Relaxed surfaces of Mn11Sb2O14 (R-3m)

Miller indices refer to the conventional cell with roughly a = 6.3 Å, c = 31.1 Å. A slab's termination, or an adsorbate's site, needn't be the most stable one. Unless it was free, the lattice is the bulk crystal's, which may come from another functional.

A (0001) slab (22 Mn, 28 O and 4 Sb atoms), relaxed in r2SCAN+U with the first 16 atoms held:
54
Lattice="6.2743 0 0 -0.0515 10.8472 0 0 0 24.0434" pbc="T T F"
Sb 3.139 5.42 5.891
Sb -0.028 10.843 5.89
O 3.14 3.828 7.044
O 1.76 6.214 7.047
O -0.032 9.251 7.043
O 1.401 0.786 7.05
O 4.923 0.791 7.052
O 4.513 6.214 7.055
Mn 3.159 1.808 7.901
Mn -0.003 7.233 7.904
Mn 0.019 1.878 8.461
Mn 1.545 4.516 8.461
Mn 4.733 4.513 8.459
Mn 3.13 7.301 8.461
Mn 1.569 9.938 8.459
Mn 4.655 9.938 8.461
O 1.677 2.673 9.336
O 4.634 2.677 9.329
O 1.471 8.102 9.328
O 4.789 8.096 9.338
O 3.166 0.134 9.358
O 0.004 5.558 9.359
O 0.024 0.026 9.608
O 3.136 5.45 9.609
Mn 1.62 0.9 10.748
Mn 4.732 6.323 10.749
Mn 4.739 0.936 10.773
Mn 3.108 3.622 10.757
Mn 1.577 6.36 10.775
Mn 6.219 9.046 10.758
O 3.171 1.837 11.937
O 0.01 7.26 11.937
O 0.054 1.724 12.193
O 1.673 4.598 12.185
O 4.628 4.574 12.185
O 3.168 7.147 12.195
O 1.466 9.999 12.187
O 4.785 10.023 12.185
Mn 1.579 2.749 13.104
Mn 4.798 2.742 13.079
Mn -0.012 5.412 13.067
Mn 1.635 8.166 13.081
Mn 4.692 8.173 13.105
Mn 3.1 10.837 13.068
Mn 0.033 0.012 13.608
Mn 3.146 5.432 13.609
O 1.785 1.032 14.505
O 4.54 1.033 14.471
O 3.166 3.418 14.494
O 4.901 6.449 14.504
O 1.383 6.459 14.471
O -0.001 8.843 14.493
Sb 3.175 1.824 15.648
Sb 0.014 7.248 15.646

A (0001) slab with H2O added as an adsorbate (2 H, 22 Mn, 29 O and 4 Sb atoms), relaxed in r2SCAN+U with the first 16 atoms held:
57
Lattice="6.2743 0 0 -0.0515 10.8472 0 0 0 24.0434" pbc="T T F"
Sb 3.174 1.829 5.893
Sb 0.014 7.248 5.89
O 1.782 1.035 7.037
O 3.167 3.423 7.048
O 4.9 6.449 7.033
O 0 8.84 7.048
O 4.537 1.035 7.071
O 1.381 6.464 7.069
Mn 0.031 0.01 7.929
Mn 3.144 5.436 7.928
Mn 1.581 2.75 8.439
Mn 4.693 8.171 8.436
Mn 4.8 2.744 8.462
Mn -0.013 5.416 8.473
Mn 1.635 8.168 8.461
Mn 3.096 10.839 8.473
O 3.168 7.148 9.35
O 4.783 10.024 9.343
O 0.056 1.727 9.35
O 1.671 4.602 9.362
O 4.624 4.581 9.357
O 1.462 9.997 9.354
O 3.17 1.839 9.603
O 0.018 7.267 9.6
Mn 1.625 0.906 10.813
Mn 4.755 0.967 10.794
Mn 3.12 3.616 10.793
Mn 4.721 6.326 10.78
Mn 1.569 6.363 10.756
Mn 6.193 9.077 10.752
O 0.043 0.006 11.937
O 3.098 5.471 11.948
O 3.179 0.126 12.174
O 1.703 2.668 12.242
O 4.636 2.668 12.21
O 6.221 5.575 12.176
O 4.824 8.111 12.159
O 1.487 8.052 12.275
Mn 1.497 4.504 13.026
Mn 3.159 7.358 13.039
Mn 4.696 4.527 13.065
Mn 1.58 9.924 13.084
Mn 4.675 9.938 13.082
Mn 0.029 1.898 13.171
Mn -0.025 7.215 13.634
Mn 3.177 1.784 13.651
O 1.444 0.71 14.498
O 4.931 0.734 14.508
O 4.278 6.391 14.486
O -0.02 9.198 14.506
O 3.426 3.779 14.65
O 1.435 5.802 14.676
O 6.159 3.467 15.15
H 5.185 3.494 15.282
H 0.242 4.371 15.28
Sb 3.066 5.407 15.698
Sb -0.001 10.794 15.661

A (0001) slab with H2O added as an adsorbate (2 H, 22 Mn, 29 O and 4 Sb atoms), relaxed in r2SCAN+U with the first 16 atoms held:
57
Lattice="6.2743 0 0 -0.0515 10.8472 0 0 0 24.0434" pbc="T T F"
Sb 3.139 5.42 5.891
Sb -0.028 10.843 5.89
O 3.14 3.828 7.044
O 1.76 6.214 7.047
O -0.032 9.251 7.043
O 1.401 0.786 7.05
O 4.923 0.791 7.052
O 4.513 6.214 7.055
Mn 3.159 1.808 7.901
Mn -0.003 7.233 7.904
Mn 0.019 1.878 8.461
Mn 1.545 4.516 8.461
Mn 4.733 4.513 8.459
Mn 3.13 7.301 8.461
Mn 1.569 9.938 8.459
Mn 4.655 9.938 8.461
O 1.681 2.671 9.336
O 4.636 2.677 9.335
O 1.469 8.103 9.321
O 4.789 8.1 9.341
O 3.166 0.135 9.363
O 0.003 5.555 9.362
O 0.018 0.019 9.599
O 3.137 5.449 9.609
Mn 1.622 0.909 10.733
Mn -0.025 9.024 10.741
Mn 4.737 0.92 10.754
Mn 3.093 3.635 10.763
Mn 1.567 6.341 10.8
Mn 4.733 6.32 10.772
O 3.217 1.834 11.947
O 0.002 7.274 11.947
O 1.431 9.978 12.142
O 0.14 1.694 12.156
O 1.675 4.615 12.189
O 4.607 4.59 12.221
O 3.164 7.157 12.186
O 4.769 10.079 12.249
Mn 4.886 2.753 12.979
Mn 3.069 10.798 13.017
Mn 1.63 2.749 13.085
Mn 1.622 8.169 13.083
Mn 4.686 8.184 13.11
Mn -0.016 5.389 13.171
Mn 0.056 0.031 13.608
Mn 3.136 5.46 13.632
O 2.015 0.889 14.49
O 1.387 6.547 14.493
O 4.869 6.532 14.518
O -0.024 8.909 14.509
O 4.86 1.47 14.633
O 2.846 3.508 14.701
O 0.177 3.834 15.106
H 1.159 3.788 15.233
H 6.075 2.943 15.257
Sb 3.251 1.857 15.693
Sb -0.006 7.31 15.664

A (0001) slab with H2O added as an adsorbate (2 H, 22 Mn, 29 O and 4 Sb atoms), relaxed in r2SCAN+U with the first 16 atoms held:
57
Lattice="6.2743 0 0 -0.0515 10.8472 0 0 0 24.0434" pbc="T T F"
Sb 3.139 5.42 5.891
Sb -0.028 10.843 5.89
O 3.14 3.828 7.044
O 1.76 6.214 7.047
O -0.032 9.251 7.043
O 1.401 0.786 7.05
O 4.923 0.791 7.052
O 4.513 6.214 7.055
Mn 3.159 1.808 7.901
Mn -0.003 7.233 7.904
Mn 0.019 1.878 8.461
Mn 1.545 4.516 8.461
Mn 4.733 4.513 8.459
Mn 3.13 7.301 8.461
Mn 1.569 9.938 8.459
Mn 4.655 9.938 8.461
O 1.679 2.671 9.336
O 4.634 2.679 9.333
O 1.469 8.103 9.332
O 4.787 8.095 9.344
O 3.168 0.132 9.358
O 0.002 5.559 9.359
O 0.025 0.024 9.61
O 3.139 5.452 9.605
Mn 1.627 0.897 10.737
Mn 4.729 6.326 10.742
Mn 4.753 0.951 10.785
Mn 3.128 3.614 10.761
Mn 1.571 6.351 10.771
Mn 6.219 9.044 10.753
O 3.167 1.81 11.941
O -0.001 7.265 11.944
O 0.035 1.707 12.206
O 1.667 4.605 12.151
O 4.603 4.581 12.188
O 3.123 7.149 12.22
O 1.472 10.013 12.212
O 4.8 9.998 12.192
Mn 6.234 5.406 13.046
Mn 1.59 2.757 13.057
Mn 4.809 2.755 13.137
Mn 1.619 8.152 13.094
Mn 4.681 8.17 13.104
Mn 3.1 10.824 13.06
Mn 3.119 5.43 13.604
Mn -0.017 10.839 13.596
O 4.442 0.939 14.47
O 3.146 3.412 14.501
O 4.798 6.539 14.516
O 0.115 8.795 14.496
O 1.265 6.244 14.552
O 1.633 1.138 14.653
O -0.011 3.31 15.21
H 0.473 2.451 15.251
H 0.657 3.989 15.392
Sb 3.174 1.832 15.677
Sb 6.237 7.215 15.666

A (0001) slab with H2O added as an adsorbate (2 H, 22 Mn, 29 O and 4 Sb atoms), relaxed in r2SCAN+U with the first 16 atoms held:
57
Lattice="6.2743 0 0 -0.0515 10.8472 0 0 0 24.0434" pbc="T T F"
Sb 3.174 1.829 5.893
Sb 0.014 7.248 5.89
O 1.782 1.035 7.037
O 3.167 3.423 7.048
O 4.9 6.449 7.033
O 0 8.84 7.048
O 4.537 1.035 7.071
O 1.381 6.464 7.069
Mn 0.031 0.01 7.929
Mn 3.144 5.436 7.928
Mn 1.581 2.75 8.439
Mn 4.693 8.171 8.436
Mn 4.8 2.744 8.462
Mn -0.013 5.416 8.473
Mn 1.635 8.168 8.461
Mn 3.096 10.839 8.473
O 0.056 1.727 9.342
O 1.461 10.003 9.343
O 1.673 4.606 9.366
O 4.63 4.579 9.364
O 3.168 7.146 9.35
O 4.785 10.02 9.354
O 3.172 1.838 9.589
O 0.004 7.256 9.613
Mn -0.043 9.079 10.746
Mn 1.608 0.938 10.806
Mn 4.75 0.953 10.774
Mn 3.109 3.619 10.812
Mn 1.592 6.329 10.751
Mn 4.746 6.297 10.792
O 0.025 0.01 11.935
O 3.165 5.503 11.974
O 1.443 8.142 12.144
O 3.168 0.128 12.182
O 4.618 2.641 12.177
O 1.709 2.664 12.18
O 0.008 5.608 12.254
O 4.789 8.092 12.265
Mn 3.105 7.394 12.994
Mn 4.772 4.449 13.092
Mn 1.55 4.507 13.142
Mn 1.569 9.972 13.072
Mn 4.668 9.965 13.087
Mn 0.026 1.944 13.161
Mn 3.163 1.791 13.605
Mn 0.058 7.293 13.552
O 4.905 0.742 14.53
O 1.41 0.795 14.53
O 3.179 3.903 14.501
O 2.063 6.49 14.538
O 0.021 9.231 14.487
O 0.06 3.843 14.575
O 4.874 6.1 15.058
H 5.53 5.374 15.197
H 0.206 3.312 15.363
Sb -0.015 10.803 15.662
Sb 3.082 5.383 15.76

A (0001) slab with H2O added as an adsorbate (2 H, 22 Mn, 29 O and 4 Sb atoms), relaxed in r2SCAN+U with the first 16 atoms held:
57
Lattice="6.2743 0 0 -0.0515 10.8472 0 0 0 24.0434" pbc="T T F"
Sb 3.139 5.42 5.891
Sb -0.028 10.843 5.89
O 3.14 3.828 7.044
O 1.76 6.214 7.047
O -0.032 9.251 7.043
O 1.401 0.786 7.05
O 4.923 0.791 7.052
O 4.513 6.214 7.055
Mn 3.159 1.808 7.901
Mn -0.003 7.233 7.904
Mn 0.019 1.878 8.461
Mn 1.545 4.516 8.461
Mn 4.733 4.513 8.459
Mn 3.13 7.301 8.461
Mn 1.569 9.938 8.459
Mn 4.655 9.938 8.461
O 1.676 2.67 9.345
O 4.636 2.676 9.337
O 1.469 8.102 9.32
O 4.79 8.099 9.342
O 3.165 0.135 9.363
O 0.006 5.555 9.351
O 0.017 0.027 9.613
O 3.135 5.45 9.595
Mn 1.614 0.942 10.738
Mn -0.025 9.007 10.72
Mn 4.745 0.953 10.775
Mn 3.113 3.62 10.778
Mn 1.57 6.323 10.784
Mn 4.742 6.307 10.755
O 0.018 7.261 11.944
O 3.193 1.791 11.969
O 4.61 4.612 12.144
O 1.426 9.947 12.123
O 0.066 1.656 12.248
O 1.704 4.608 12.162
O 3.173 7.153 12.199
O 4.767 10.029 12.263
Mn 3.059 10.753 12.973
Mn 4.843 2.809 13.085
Mn 0.001 5.342 13.14
Mn 1.63 8.125 13.075
Mn 4.708 8.138 13.117
Mn 1.596 2.774 13.16
Mn 0.031 10.791 13.525
Mn 3.154 5.443 13.584
O 2.093 0.78 14.547
O 3.235 3.358 14.506
O 1.41 6.472 14.517
O 4.9 6.481 14.541
O 0.034 8.858 14.494
O 0.099 3.456 14.559
O 4.917 1.15 15.045
H 5.583 1.856 15.21
H 0.216 3.99 15.349
Sb 0.03 7.279 15.665
Sb 3.13 1.878 15.761
